Relaxed structures from a DFT study of these cases:
- a Ga vacancy near the interface of amorphous Al2O3 on amorphous InGaZnO4
- a Ga vacancy with added H near the interface of amorphous Al2O3 on amorphous InGaZnO4

They can include metastable forms and reference structures, such as a clean host or a free molecule. Learned potentials proposed many of the starting structures, and made any amorphous part.

A periodic cell (Al52Ga19In20O158Zn20, charge -2, net moment 1 μB), relaxed in r2SCAN:
269
Lattice="11 0 0 0 11 0 0 0 25.6374" pbc="T T T"
O 7.602 9.476 0.238
Ga 8.319 3.742 0.329
O 0.308 9.915 0.27
In 2.589 3.942 0.481
Zn 6.931 0.236 0.664
Zn 3.589 0.516 0.668
O 5.755 7.185 0.759
Ga 5.712 5.287 1.103
O 8.973 5.319 1.128
In 3.594 7.491 1.1
In 9.431 9.085 1.081
O 5.875 3.209 1.199
In 10.946 6.141 1.17
O 1.395 7.705 1.161
O 3.854 5.367 1.317
O 3.088 2.192 1.609
O 9.096 2.654 1.631
O 3.361 9.782 1.573
Zn 10.999 2.886 1.66
O 0.421 0.967 1.763
Zn 1.49 9.617 1.883
O 0.923 4.482 2.184
O 5.805 0.268 2.316
O 8.822 10.57 2.508
Ga 5.821 2.086 2.593
O 9.65 7.531 2.563
O 6.391 5.513 2.904
Zn 8.448 5.801 2.994
Ga 10.393 0.286 3.118
O 4.259 7.67 3.123
Ga 2.836 2.009 3.402
Zn 8.833 2.847 3.529
O 0.422 9.714 3.533
In 4.299 9.859 3.462
O 1.066 6.732 3.754
O 7.171 2.006 3.856
O 4.586 2.643 3.883
Zn 4.983 4.647 4.014
Ga 1.344 4.88 3.964
Ga 10.729 7.979 4.012
O 2.894 0.323 4.057
In 7.395 10.873 4.184
O 1.629 2.993 4.33
O 9.31 4.518 4.289
In 6.006 7.272 4.316
Zn 2.872 7.13 4.366
O 6.058 9.327 4.382
O 10.095 1.44 4.515
O 3.197 5.178 4.565
O 7.893 6.867 5.051
Zn 1.643 10.239 5.072
O 3 8.873 5.18
Ga 5.642 2.346 5.537
O 6.163 4.135 5.532
Zn 0.045 2.941 5.607
O 8.756 10.045 5.551
O 10.594 8.078 5.804
O 6.375 0.736 5.926
O 0.797 4.865 5.863
In 8.203 4.942 5.995
O 5.03 6.841 6.164
In 2.724 3.971 6.335
In 9.761 0.529 6.57
O 4.068 2.289 6.593
Zn 0.218 6.471 6.734
In 8.609 8.223 6.684
O 0.773 10.691 6.727
O 9.602 2.647 6.994
In 3.855 8.323 7.007
O 1.383 2.458 7.107
Zn 2.693 0.928 7.315
O 9.353 6.236 7.4
Zn 5.577 5.477 7.498
O 1.706 7.605 7.582
O 3.981 10.396 7.608
O 7.323 4.449 7.842
In 6.18 10.792 7.766
O 3.904 4.556 7.929
O 6.927 8.778 7.883
Ga 0.751 9.205 7.865
O 8.297 0.409 8.128
In 7.996 2.554 8.52
Ga 4.385 2.835 8.533
O 10.021 8.973 8.532
O 5.991 1.867 8.611
In 0.166 3.038 8.736
Zn 8.493 5.488 9.056
O 4.096 8.152 9.086
O 3.201 1.498 9.246
O 1.783 9.759 9.323
O 10.799 1.067 9.363
O 5.876 6.08 9.4
Zn 2.235 7.244 9.483
O 9.386 3.778 9.639
Ga 3.706 9.929 9.591
In 6.214 8.104 9.799
O 1.623 3.821 9.934
O 5.591 10.355 9.911
Zn 1.51 0.531 10.001
In 9.207 10.931 9.965
Ga 9.962 7.873 10.087
O 8.306 7.027 10.23
O 0.401 6.807 10.268
O 4.627 3.496 10.352
Zn 5.978 1.344 10.533
Ga 4.638 5.374 10.548
O 7.968 1.539 10.588
O 3.034 6.185 10.803
Ga 2.92 2.859 10.97
O 9.573 9.358 11.205
In 1.267 5.209 11.548
O 3.333 9.764 11.491
O 2.033 1.368 11.597
In 9.191 2.832 11.705
O 5.94 8.384 11.937
Zn 7.662 6.291 11.981
O 5.182 1.175 12.237
O 5.588 5.854 12.201
Zn 5.105 10.212 12.235
O 10.942 3.661 12.289
O 2.903 3.979 12.449
O 8.147 4.518 12.382
O 10.114 1.025 12.713
Ga 2.146 9.141 12.729
Ga 0.934 1.244 12.995
O 0.43 8.288 12.999
Ga 9.702 8.947 13.015
O 8.306 7.713 13.265
Zn 4.254 4.801 13.427
Ga 5.927 2.022 13.633
O 0.851 5.541 13.622
O 2.745 7.688 13.66
Ga 6.627 8.378 13.686
O 7.794 2.181 13.757
O 1.64 10.647 13.77
O 5.877 3.834 13.929
Al 7.765 4.046 14.035
O 6.323 10.179 13.994
Al 0.138 3.991 14.064
Al 0.981 7.104 14.333
O 0.969 2.42 14.361
O 9.595 9.964 14.537
In 9.368 1.101 14.755
O 9.483 3.828 14.814
O 7.499 5.567 15.011
O 4.116 5.757 15.19
O 5.809 7.619 15.216
O 10.377 7.267 15.276
Al 3.538 7.534 15.289
O 5.37 1.462 15.36
O 3.361 9.366 15.514
Al 1.959 10.439 15.49
Al 6.303 10.955 15.579
O 3.098 3.416 15.819
Al 5.83 5.782 15.772
Al 8.854 6.471 15.814
O 1.946 6.784 15.813
Al 9.982 8.919 15.913
Al 1.45 2.488 16.104
O 0.698 4.234 16.059
Al 2.42 5.07 16.089
O 7.912 0.377 16.179
O 2.266 0.925 16.321
O 8.37 8.168 16.325
Al 4.642 2.79 16.396
O 0.583 9.641 16.354
O 10.552 1.879 16.502
Al 9.869 3.613 16.654
O 5.766 4.163 16.697
O 5.732 9.781 16.752
Al 6.674 8.22 16.913
O 9.036 5.23 17.11
Al 4.079 9.369 17.143
O 8.109 2.906 17.202
O 4.04 7.622 17.247
O 6.669 6.395 17.37
Al 7.328 4.471 17.534
Al 7.963 1.239 17.728
O 4.328 1.982 17.923
O 2.574 5.228 17.864
O 2.869 10.2 17.993
O 1.586 2.587 18.056
Al 1.084 9.608 18.115
Al 2.692 1.048 18.196
Al 2.842 6.91 18.356
O 10.359 3.542 18.493
O 6.534 0.633 18.583
Al 10.91 1.806 18.641
O 1.442 7.947 18.554
O 10.291 9.132 18.625
Al 1.226 4.318 18.675
O 6.894 8.55 18.669
O 0.9 0.243 18.842
O 9.327 0.835 18.782
O 0.188 5.752 18.956
Al 7.278 6.834 19.131
Al 9.507 5.075 19.221
O 7.543 4.788 19.282
O 9.018 6.859 19.344
Al 10.771 7.466 19.288
Al 5.167 1.595 19.475
Al 6.404 10.074 19.6
Al 9.468 10.296 19.673
O 3.41 0.98 19.943
O 4.744 9.347 19.852
O 3.522 6.755 19.979
O 6.023 6.441 20.335
O 1.957 4.229 20.365
O 0.475 1.944 20.455
O 6.034 2.889 20.451
O 7.952 10.072 20.499
Al 0.976 0.216 20.733
Al 6.217 4.691 20.778
Al 4.933 7.819 20.842
O 5.696 0.443 20.858
O 2.099 9.789 20.872
Al 3.81 10.494 20.9
O 9.796 4.727 20.957
O 0.152 7.517 21.028
Al 2.992 5.503 21.078
O 10.42 10.433 21.115
Al 1.343 3.003 21.497
O 4.431 4.631 21.677
Al 6.636 1.71 21.814
Al 0.074 5.811 21.813
Al 1.715 8.185 21.803
O 6.238 8.577 21.884
O 3.599 8.179 22.079
O 1.829 6.255 22.172
Al 7.597 9.586 22.164
O 8.305 2.36 22.259
O 7.232 4.891 22.318
Al 8.914 4.209 22.412
O 1.03 0.49 22.546
O 2.738 2.469 22.525
O 0.44 3.953 22.65
O 3.933 10.932 22.733
Al 4.187 3.4 22.926
Al 10.629 10.249 22.892
O 7.043 0.114 23.042
O 9.098 9.085 23.018
O 5.664 2.448 23.132
O 9.814 5.954 23.106
Al 2.524 0.843 23.296
O 0.803 8.88 23.303
Al 6.615 5.768 23.743
Al 4.185 7.907 23.687
Al 5.396 10.795 23.743
O 5.05 6.427 23.767
Al 9.294 7.472 23.788
Al 8.706 1.696 23.875
O 10.027 0.535 24.209
O 9.332 3.542 24.232
Al 0.118 3.921 24.344
O 7.623 7.146 24.282
O 5.323 9.143 24.405
O 4.091 3.485 24.695
O 2.838 8.015 24.8
O 2.18 0.524 24.959
Al 5.743 2.655 25.028
Al 1.07 8.397 25.038
O 6.72 4.588 25.118
O 5.217 0.826 25.205
O 7.527 1.946 25.199
O 1.003 5.145 25.223
O 10.292 7.669 25.251
Al 6.568 8.205 25.255
O 0.614 2.573 25.368
Al 0.479 0.74 25.519

A periodic cell (Al52Ga19In20O158Zn20, charge -2, net moment 1 μB), relaxed in r2SCAN:
269
Lattice="11 0 0 0 11 0 0 0 25.6374" pbc="T T T"
O 7.592 9.47 0.238
Ga 8.322 3.733 0.318
O 0.297 9.905 0.265
In 2.586 3.934 0.494
Zn 6.925 0.231 0.671
Zn 3.578 0.512 0.671
O 5.753 7.185 0.775
Ga 5.708 5.285 1.101
O 8.975 5.311 1.117
In 3.59 7.49 1.104
In 9.42 9.072 1.078
O 5.854 3.206 1.201
In 10.949 6.126 1.17
O 1.389 7.697 1.166
O 3.851 5.363 1.33
O 3.084 2.181 1.632
O 9.097 2.651 1.629
O 3.352 9.787 1.595
Zn 0.001 2.877 1.653
O 0.414 0.954 1.757
Zn 1.478 9.613 1.874
O 0.928 4.469 2.191
O 5.816 0.266 2.342
O 8.807 10.568 2.5
Ga 5.813 2.09 2.598
O 9.641 7.518 2.563
O 6.389 5.51 2.907
Zn 8.44 5.792 2.972
Ga 10.38 0.278 3.109
O 4.257 7.662 3.13
Ga 2.834 1.998 3.426
Zn 8.848 2.845 3.528
O 0.406 9.701 3.525
In 4.271 9.845 3.494
O 1.058 6.704 3.762
O 7.167 2.038 3.858
O 4.586 2.64 3.904
Zn 4.971 4.65 4
Ga 1.331 4.853 3.987
Ga 10.725 7.958 4.009
O 2.889 0.322 4.113
In 7.376 10.887 4.172
O 1.609 2.972 4.34
O 9.321 4.529 4.274
In 6.007 7.282 4.321
Zn 2.873 7.099 4.372
O 6.033 9.345 4.428
O 10.092 1.432 4.51
O 3.188 5.147 4.59
O 7.888 6.871 5.065
Zn 1.615 10.191 5.069
O 2.972 8.837 5.184
O 8.745 10.025 5.521
Ga 5.657 2.37 5.556
O 6.137 4.178 5.559
Zn 0.098 2.897 5.651
O 10.606 8.076 5.803
O 0.817 4.855 5.904
O 6.48 0.808 5.968
In 8.252 4.957 5.989
O 4.989 6.808 6.136
In 2.753 3.989 6.399
In 9.744 0.503 6.535
O 4.09 2.293 6.619
In 8.621 8.219 6.682
O 0.777 10.697 6.732
Zn 0.257 6.486 6.757
O 9.667 2.603 7.023
In 3.854 8.29 7.024
Zn 2.724 0.867 7.223
O 1.445 2.455 7.155
Zn 5.604 5.369 7.371
O 9.379 6.244 7.409
O 4.063 10.353 7.489
O 1.712 7.615 7.63
O 7.385 4.401 7.811
In 6.228 10.789 7.756
O 6.949 8.775 7.871
Ga 0.767 9.226 7.891
O 3.946 4.494 8.041
O 8.352 0.392 8.15
In 8.026 2.527 8.526
O 10.027 8.991 8.542
Ga 4.335 2.715 8.628
O 6.005 1.88 8.678
In 0.194 3.003 8.764
Zn 8.491 5.479 9.045
O 4.103 8.237 9.122
O 3.271 1.202 9.167
O 5.896 6.099 9.239
O 1.799 9.745 9.351
O 10.879 1.08 9.504
Ga 3.752 10.093 9.533
Zn 2.263 7.461 9.622
O 9.414 3.779 9.651
In 6.205 8.114 9.781
O 5.652 10.376 9.892
O 1.615 3.851 9.982
In 9.277 10.922 9.995
Zn 1.605 0.55 10.103
Ga 9.943 7.893 10.083
O 8.31 7.03 10.209
Ga 4.619 5.36 10.287
O 0.421 6.893 10.333
O 4.5 3.481 10.434
Zn 6.038 1.283 10.586
O 8.004 1.513 10.573
O 3.057 6.184 10.806
O 9.716 9.358 11.244
Ga 2.849 3.104 11.255
In 1.026 5.249 11.528
O 3.33 9.847 11.478
O 2.147 1.48 11.667
In 9.189 2.801 11.705
O 5.972 8.383 11.902
O 5.602 5.912 12.027
Zn 7.705 6.332 11.994
O 5.189 1.253 12.268
O 10.996 3.515 12.308
Zn 5.069 10.247 12.291
O 8.274 4.576 12.37
O 2.692 4.287 12.641
O 10.106 0.965 12.677
Ga 2.267 9.114 12.81
Zn 3.737 5.901 12.866
Ga 0.915 1.25 12.955
Ga 9.777 9 13.064
O 8.345 7.784 13.23
O 0.535 8.289 13.258
O 3.306 7.73 13.427
Ga 5.894 2.193 13.632
O 7.777 2.213 13.633
O 0.391 5.62 13.568
Ga 6.636 8.373 13.679
O 1.65 10.657 13.722
O 5.984 4.013 13.972
Al 7.879 4.069 14.007
O 6.282 10.169 13.958
Al 0.133 3.942 14.094
O 0.915 2.332 14.395
Al 0.581 7.014 14.548
O 9.587 10.014 14.569
In 9.359 1.166 14.732
O 9.48 3.641 14.839
O 7.58 5.571 15
O 4.02 5.702 15.055
O 5.738 7.513 15.117
Al 5.758 5.364 15.211
Al 3.627 7.512 15.203
O 5.382 1.512 15.327
O 3.218 9.322 15.461
Al 1.856 10.452 15.457
Al 6.291 10.974 15.531
O 1.952 6.797 15.59
O 10.19 7.3 15.585
O 3.089 3.368 15.839
O 0.726 4.25 15.951
Al 2.475 5.06 15.98
Al 9.83 9.024 16.033
O 7.89 0.424 16.145
Al 1.456 2.479 16.116
Al 8.59 6.569 16.114
O 2.252 0.898 16.33
O 8.163 8.354 16.302
Al 4.623 2.77 16.416
O 0.504 9.694 16.363
O 10.555 1.875 16.573
O 5.723 4.185 16.648
Al 9.816 3.575 16.69
O 5.637 9.791 16.657
Al 6.464 8.157 16.884
Al 3.991 9.397 17.049
O 8.052 2.917 17.226
O 9.051 5.181 17.162
O 4.069 7.641 17.199
O 6.904 6.412 17.362
Al 7.266 4.517 17.526
Al 7.928 1.242 17.724
O 2.536 5.278 17.771
O 4.321 1.967 17.936
O 2.855 10.191 18.01
O 1.594 2.596 18.051
Al 1.064 9.618 18.093
Al 2.68 1.042 18.204
Al 2.862 6.926 18.328
O 10.368 3.539 18.498
O 1.433 7.946 18.493
O 6.504 0.612 18.568
Al 10.896 1.799 18.617
Al 1.235 4.332 18.648
O 6.768 8.548 18.644
O 10.255 9.131 18.583
O 0.883 0.239 18.843
O 9.295 0.827 18.779
O 0.187 5.75 18.962
Al 7.28 6.876 19.128
Al 9.488 5.069 19.191
O 7.515 4.776 19.295
O 9.019 6.874 19.318
Al 10.771 7.463 19.257
Al 5.154 1.588 19.488
Al 6.365 10.068 19.586
Al 9.439 10.288 19.665
O 4.718 9.353 19.906
O 3.394 0.978 19.954
O 3.519 6.751 19.951
O 1.975 4.225 20.333
O 6.022 6.453 20.331
O 0.467 1.941 20.448
O 6.011 2.893 20.456
O 7.923 10.015 20.479
Al 0.952 0.216 20.733
Al 6.229 4.699 20.762
O 5.7 0.45 20.862
O 9.772 4.738 20.938
Al 4.928 7.82 20.854
O 2.075 9.784 20.878
Al 3.778 10.494 20.914
O 0.14 7.536 20.999
Al 2.986 5.507 21.064
O 10.392 10.432 21.107
Al 1.341 3.012 21.472
O 4.421 4.647 21.686
Al 6.622 1.72 21.814
Al 0.047 5.824 21.778
Al 1.698 8.18 21.799
O 6.218 8.555 21.933
O 1.801 6.25 22.141
O 3.577 8.149 22.085
Al 7.578 9.575 22.163
O 8.294 2.359 22.255
O 7.225 4.89 22.319
Al 8.91 4.209 22.402
O 1.014 0.477 22.548
O 2.725 2.471 22.52
O 0.423 3.947 22.628
O 3.92 10.93 22.739
Al 4.175 3.405 22.925
Al 10.612 10.239 22.887
O 7.038 0.11 23.045
O 9.084 9.078 23.015
O 5.651 2.447 23.137
O 9.808 5.959 23.09
Al 2.507 0.846 23.295
O 0.785 8.865 23.301
Al 6.608 5.763 23.744
Al 4.177 7.906 23.691
Al 5.387 10.793 23.747
O 5.045 6.428 23.801
Al 9.286 7.467 23.788
Al 8.692 1.687 23.868
O 10.013 0.527 24.207
O 9.329 3.539 24.224
Al 0.119 3.912 24.327
O 7.618 7.137 24.292
O 5.303 9.146 24.423
O 4.077 3.479 24.698
O 2.829 8.015 24.806
O 2.172 0.519 24.959
Al 5.733 2.654 25.03
Al 1.059 8.387 25.036
O 6.714 4.582 25.121
O 5.211 0.822 25.215
O 7.521 1.947 25.199
O 1.002 5.131 25.22
O 10.285 7.657 25.252
Al 6.555 8.198 25.254
O 0.607 2.564 25.36
Al 0.467 0.731 25.511

A periodic cell (Al52Ga19In20O158Zn20, charge +1), relaxed in r2SCAN:
269
Lattice="11 0 0 0 11 0 0 0 25.6374" pbc="T T T"
O 7.587 9.476 0.218
Ga 8.301 3.748 0.32
O 0.287 9.912 0.26
In 2.574 3.933 0.491
Zn 6.972 0.247 0.715
Zn 3.562 0.515 0.677
O 5.708 7.175 0.673
Ga 5.691 5.286 1.095
O 8.958 5.328 1.105
In 3.57 7.492 1.099
In 9.412 9.078 1.071
O 5.862 3.213 1.192
In 10.937 6.14 1.177
O 1.384 7.707 1.151
O 3.837 5.366 1.32
O 3.082 2.187 1.629
O 9.07 2.662 1.629
O 3.328 9.787 1.587
Zn 10.973 2.889 1.651
O 0.395 0.968 1.756
Zn 1.452 9.619 1.883
O 0.905 4.473 2.192
O 5.802 0.271 2.356
O 8.754 10.606 2.458
Ga 5.766 2.101 2.592
O 9.601 7.538 2.566
O 6.361 5.538 2.898
Zn 8.415 5.806 2.964
Ga 10.332 0.3 3.086
O 4.239 7.672 3.123
Ga 2.798 2.007 3.418
Zn 8.786 2.869 3.519
O 0.35 9.72 3.519
In 4.235 9.857 3.489
O 0.989 6.722 3.756
O 7.11 2.059 3.872
O 4.546 2.665 3.898
Zn 4.935 4.672 3.989
Ga 1.291 4.873 3.979
Ga 10.667 7.986 4.026
O 2.852 0.331 4.104
In 7.321 10.886 4.148
O 9.272 4.54 4.283
Zn 2.811 7.123 4.318
In 5.967 7.294 4.34
O 1.6 2.99 4.363
O 10.046 1.454 4.492
O 5.972 9.355 4.469
O 3.151 5.183 4.567
O 7.848 6.883 5.079
Zn 1.564 10.226 5.056
O 2.901 8.843 5.174
Ga 5.637 2.37 5.524
O 8.694 10.013 5.491
Zn 0.03 2.927 5.625
O 6.094 4.189 5.569
O 10.566 8.099 5.836
O 0.769 4.86 5.894
O 6.447 0.804 5.961
In 8.186 4.96 5.992
O 4.98 6.83 6.182
In 2.711 3.959 6.331
In 9.667 0.529 6.476
O 4.059 2.256 6.603
Zn 0.193 6.476 6.74
In 8.553 8.223 6.678
O 0.702 10.718 6.719
O 9.601 2.63 7.013
In 3.779 8.287 6.994
O 1.381 2.451 7.142
Zn 2.655 0.889 7.23
Zn 5.545 5.4 7.431
O 9.326 6.247 7.42
O 3.975 10.349 7.512
O 1.644 7.622 7.64
In 6.176 10.777 7.729
O 7.308 4.431 7.842
Ga 0.682 9.232 7.848
O 6.907 8.774 7.913
O 3.89 4.486 7.953
O 8.308 0.399 8.119
In 7.979 2.527 8.533
Ga 4.336 2.744 8.559
O 9.962 9.006 8.576
O 5.975 1.85 8.671
In 0.13 3.026 8.731
Zn 8.452 5.482 9.053
O 3.976 8.211 9.128
O 3.207 1.268 9.194
O 5.794 6.125 9.315
O 1.713 9.791 9.31
Ga 3.653 10.116 9.5
O 10.764 1.173 9.633
O 9.355 3.779 9.65
Zn 2.219 7.424 9.574
In 6.148 8.136 9.82
O 5.548 10.349 9.848
In 9.225 10.863 9.931
O 1.583 3.835 9.962
Zn 1.493 0.564 10.073
Ga 9.907 7.871 10.093
O 0.429 6.9 10.298
O 8.286 6.992 10.267
O 4.508 3.484 10.366
Ga 4.629 5.382 10.514
Zn 6.008 1.24 10.563
O 7.978 1.456 10.608
O 2.989 6.218 10.834
Ga 2.853 2.974 11.064
O 9.707 9.345 11.267
O 3.26 9.806 11.436
In 1.122 5.266 11.501
O 2.099 1.434 11.664
In 9.211 2.759 11.686
O 6.016 8.508 11.937
Zn 7.57 6.218 12.003
O 5.584 5.785 12.091
O 5.197 1.129 12.268
O 10.949 3.649 12.286
Zn 5.032 10.178 12.288
O 8.199 4.467 12.402
O 2.884 4.213 12.49
O 10.151 1.034 12.806
Ga 2.116 9.391 12.762
Ga 0.949 1.331 13.044
Ga 9.747 8.932 13.064
O 0.614 8.335 13.207
Zn 4.473 4.784 13.327
O 8.346 7.685 13.282
O 0.633 5.652 13.546
Ga 5.98 1.915 13.68
Ga 6.678 8.413 13.694
O 7.826 2.133 13.795
O 3.524 8.65 13.888
O 1.657 10.78 13.88
O 5.917 3.745 14.003
Al 7.801 4.002 14.05
Al 0.111 4.044 14.075
O 6.33 10.171 14.09
O 1.089 2.573 14.32
Al 0.746 7.067 14.489
O 9.582 9.909 14.592
In 9.35 1.035 14.805
O 9.486 3.819 14.844
O 7.515 5.555 14.998
O 4.215 5.739 15.19
O 3.391 9.307 15.237
O 5.809 7.612 15.265
O 5.383 1.417 15.401
O 2.132 6.859 15.511
O 10.332 7.253 15.502
Al 3.848 7.522 15.452
Al 2.014 10.479 15.613
Al 6.264 10.898 15.685
O 3.157 3.45 15.807
Al 5.903 5.705 15.8
Al 8.773 6.465 15.924
O 0.749 4.338 15.994
Al 2.505 5.1 15.999
Al 1.486 2.576 16.067
Al 9.922 8.955 16.061
O 7.906 0.29 16.25
O 2.304 1.034 16.278
O 0.581 9.646 16.318
Al 4.668 2.768 16.387
O 8.31 8.18 16.369
O 10.603 1.905 16.451
Al 9.835 3.578 16.661
O 5.799 4.122 16.735
O 5.635 9.721 16.83
Al 6.649 8.206 16.955
O 8.116 2.832 17.235
O 8.987 5.176 17.154
O 4.011 7.651 17.322
O 6.673 6.378 17.385
Al 7.327 4.373 17.606
O 2.827 10.152 17.59
Al 7.951 1.171 17.785
O 2.545 5.276 17.777
O 4.355 1.966 17.916
Al 4.286 9.308 17.877
O 1.606 2.625 18.024
Al 1.067 9.597 18.046
Al 2.702 1.082 18.12
Al 2.791 6.884 18.386
O 10.379 3.538 18.47
O 10.251 9.117 18.502
O 6.539 0.544 18.647
Al 10.954 1.808 18.613
Al 1.215 4.339 18.623
O 1.44 7.97 18.551
O 9.394 0.826 18.741
O 6.83 8.501 18.732
O 0.973 0.226 18.779
O 0.174 5.773 18.873
Al 9.516 5.064 19.216
Al 7.263 6.779 19.165
O 7.533 4.756 19.325
O 9.004 6.849 19.345
Al 10.748 7.46 19.269
Al 5.174 1.526 19.463
O 4.606 9.337 19.645
Al 9.523 10.304 19.635
Al 6.439 9.971 19.806
O 3.4 0.883 19.852
O 3.511 6.732 19.976
O 1.924 4.26 20.331
O 0.511 1.923 20.41
O 6 6.39 20.362
O 6.038 2.81 20.453
O 8.048 10.198 20.519
Al 1.031 0.206 20.697
Al 6.197 4.625 20.8
Al 4.9 7.76 20.782
O 2.127 9.769 20.839
O 5.611 0.358 20.876
O 9.826 4.711 20.94
O 0.172 7.49 20.994
O 10.51 10.357 21.049
Al 3.814 10.491 20.952
Al 2.991 5.473 21.092
Al 1.331 3.01 21.468
O 6.254 8.789 21.463
O 4.421 4.569 21.645
Al 6.635 1.663 21.83
Al 0.096 5.798 21.824
Al 1.712 8.189 21.788
O 3.653 8.248 22.026
Al 7.637 9.63 22.148
O 1.863 6.284 22.177
O 8.303 2.341 22.252
O 7.23 4.857 22.309
Al 8.915 4.198 22.392
O 1.034 0.486 22.509
O 2.727 2.459 22.484
O 0.47 3.974 22.642
O 3.905 10.946 22.761
Al 4.176 3.365 22.925
Al 10.65 10.252 22.857
O 7.015 0.104 23.018
O 9.105 9.081 22.985
O 5.645 2.4 23.134
O 9.814 5.954 23.083
Al 2.496 0.861 23.307
O 0.807 8.875 23.282
O 5.054 6.435 23.598
Al 6.606 5.751 23.721
Al 4.162 7.898 23.661
Al 9.296 7.467 23.772
Al 5.379 10.824 23.761
Al 8.732 1.725 23.879
O 10.034 0.536 24.177
O 9.336 3.549 24.21
O 7.6 7.163 24.206
Al 0.121 3.931 24.339
O 5.374 9.117 24.264
O 4.074 3.464 24.69
O 2.837 8.025 24.783
O 2.159 0.529 24.962
Al 5.733 2.639 25.035
Al 1.057 8.397 25.029
O 6.699 4.596 25.107
O 5.218 0.807 25.243
O 7.528 1.951 25.188
O 1.001 5.151 25.227
O 10.28 7.666 25.238
Al 6.569 8.211 25.219
O 0.6 2.576 25.361
Al 0.459 0.739 25.517
